Relaxed crystal structures

OsSbP (P21/c), relaxed in r2SCAN+rVV10:
{"group": "P2_1/c", "cell": {"a": 6.34, "b": 6.307, "c": 6.333, "beta": 121.92}, "sites": [["Os", "4e", 0.2272, 0.9872, 0.2457], ["P", "4e", 0.1551, 0.8566, 0.8513], ["Sb", "4e", 0.6676, 0.8737, 0.3196]]}

Na6SbP (I41/amd), relaxed in r2SCAN+rVV10:
{"group": "I4_1/amd", "origin": 1, "cell": {"a": 7.121, "c": 14.519}, "sites": [["P", "4a", 0, 0, 0], ["Sb", "4b", 0, 0, 0.5], ["Na", "8e", 0, 0, 0.2728], ["Na", "16f", 0.218, 0.25, 0.125]]}

Pt2SbP3 (P21), relaxed in r2SCAN+rVV10:
{"group": "P2_1", "cell": {"a": 5.919, "b": 5.92, "c": 5.933, "beta": 91.71}, "sites": [["Pt", "2a", 0.0164, 0.005, 0.7459], ["Pt", "2a", 0.5002, 0.4871, 0.728], ["Sb", "2a", 0.3806, 0.383, 0.131], ["P", "2a", 0.6207, 0.6188, 0.3749], ["P", "2a", 0.1094, 0.6101, 0.6376], ["P", "2a", 0.8912, 0.39, 0.8521]]}

IrSbP (P21/c), relaxed in r2SCAN+rVV10:
{"group": "P2_1/c", "cell": {"a": 6.229, "b": 6.179, "c": 6.25, "beta": 112.46}, "sites": [["Ir", "4e", 0.206, 0.9833, 0.2017], ["P", "4e", 0.149, 0.864, 0.825], ["Sb", "4e", 0.6567, 0.8769, 0.3627]]}

IrSbP (P21), relaxed in r2SCAN+rVV10:
{"group": "P2_1", "cell": {"a": 6.202, "b": 6.184, "c": 6.312, "beta": 113.64}, "sites": [["Ir", "2a", 0.2472, 0.0115, 0.9406], ["Ir", "2a", 0.7898, 0.012, 0.5223], ["P", "2a", 0.1562, 0.8696, 0.572], ["P", "2a", 0.648, 0.8767, 0.1298], ["Sb", "2a", 0.8361, 0.131, 0.9354], ["Sb", "2a", 0.3419, 0.1304, 0.3812]]}

RhSbP (P21/c), relaxed in r2SCAN+rVV10:
{"group": "P2_1/c", "cell": {"a": 6.226, "b": 6.183, "c": 6.243, "beta": 113.62}, "sites": [["Rh", "4e", 0.206, 0.984, 0.2033], ["P", "4e", 0.1491, 0.8634, 0.8271], ["Sb", "4e", 0.6578, 0.876, 0.3597]]}

Ir2SbP3 (P21), relaxed in r2SCAN+rVV10:
{"group": "P2_1", "cell": {"a": 6.009, "b": 6.017, "c": 6.064, "beta": 111.92}, "sites": [["Ir", "2a", 0.2252, 0.995, 0.9507], ["Ir", "2a", 0.7931, 0.0148, 0.5419], ["P", "2a", 0.1547, 0.8661, 0.5713], ["P", "2a", 0.841, 0.1265, 0.9338], ["P", "2a", 0.6591, 0.8852, 0.1159], ["Sb", "2a", 0.3446, 0.1279, 0.3836]]}

IrSbP (Pbca), relaxed in r2SCAN+rVV10:
{"group": "Pbca", "cell": {"a": 11.513, "b": 6.177, "c": 6.182}, "sites": [["Ir", "8c", 0.1038, 0.9857, 0.1197], ["P", "8c", 0.0709, 0.8608, 0.7642], ["Sb", "8c", 0.176, 0.118, 0.5108]]}

IrSbP (P213), relaxed in r2SCAN+rVV10:
{"group": "P2_13", "cell": {"a": 6.041}, "sites": [["Ir", "4a", 0.9685, 0.9685, 0.9685], ["Sb", "4a", 0.628, 0.628, 0.628], ["P", "4a", 0.3825, 0.3825, 0.3825]]}
